Computed properties of Zr3Ti3Sn2Ge (P-62m)

This crystal was built from Zr3Ti3Sn2Si (P-62m; itself a constructed crystal) by replacing Si by Ge.

Method
r2SCAN: meta-GGA DFT (our DFT code), gave the structure
HSE06: hybrid DFT (our DFT code), relaxed for itself
PBEsol: plane-wave DFT (our DFT code), relaxed for itself
HISS+SOC: hybrid DFT (our DFT code), relaxed for itself

Computing times, on virtual CPUs of a shared AMD EPYC server
Method | k-points | One run
r2SCAN (our DFT code) | 5×5×8 | 64 s on 1 CPU
r2SCAN (VASP) | 5×5×8 | not given
PBEsol (our DFT code) | 5×5×8 | 24 s on 1 CPU
r2SCAN-L (VASP) | 5×5×8 | not given
r2SCAN+SOC (our DFT code) | 5×5×8 | 58 s on 2 CPUs
HSE06 (our DFT code) | 5×5×8 | 56 s on 6 CPUs
HISS+SOC (our DFT code) | 5×5×8 | 3.8 min on 16 CPUs
PBEsol+DMFT (w2dynamics) | 8×6×6 | not given
One run is the wall time to compute the 9-atom cell from scratch, at fixed geometry with those k-points, plus any analysis of its bands, orbitals and charges, which differs between methods. DMFT's k-points and times are for primitive cells, which can have fewer atoms, and one run covers its bands and all the iterations of its loop.

HSE06 tends to make a metal's bands too wide and its moments too large, so a GGA is often nearer to measurement. HISS+SOC tends to make a metal's bands too wide and its moments too large, so a GGA is often nearer to measurement. HISS is a doubly range-separated hybrid on PBE, with exact exchange only at middle range. The density of states is a broadened average over interpolated bands, and can be 20% or more from the value at the Fermi level itself.

Structure
The crystal is hexagonal (P-62m). Its primitive cell in extended XYZ format, in Å:
9
Lattice="7.3332 0 0 -3.6666 6.3507 0 0 0 3.8564" pbc="T T T"
Ge 0 0 0
Ti 5.605 0 1.928
Ti 0.864 1.497 1.928
Ti -2.802 4.854 1.928
Zr 2.879 0 0
Zr 2.227 3.857 0
Zr -1.44 2.494 0
Sn 0 4.234 1.928
Sn 3.667 2.117 1.928

Stability
At 0 K, PBEsol finds no imaginary vibration at the zone centre.

Properties
Property | Method and value
Formation energy (eV/atom) | r2SCAN gives −0.658, HSE06 gives −0.674, PBEsol gives −0.656
Volume per atom (Å³) | r2SCAN gives 19.95, HSE06 gives 19.75, PBEsol gives 19.41, HISS+SOC gives 19.61
Bulk modulus (GPa) | PBEsol gives 126
Density of states at E_F (states/eV per atom) | r2SCAN gives 0.52, HSE06 gives 0.42, PBEsol gives 0.53, HISS+SOC gives 0.43
Shear modulus (GPa) | PBEsol gives 68
Debye temperature from elasticity (K) | PBEsol gives 386
Highest phonon at Γ (cm⁻¹) | PBEsol gives 302

It has no band gap in r2SCAN, and the states at the Fermi level are mainly Ti d and Zr d. It has none in HSE06 or HISS+SOC either. Dynamical mean-field theory (PBEsol+DMFT in w2dynamics; U = 3.7 eV and J = 0.57 eV on Ti d) describes the paramagnet at 600 K. Such results depend on U and J. The paramagnet is a Fermi liquid. It has a mass enhancement of 1.1 and no large unscreened d moment.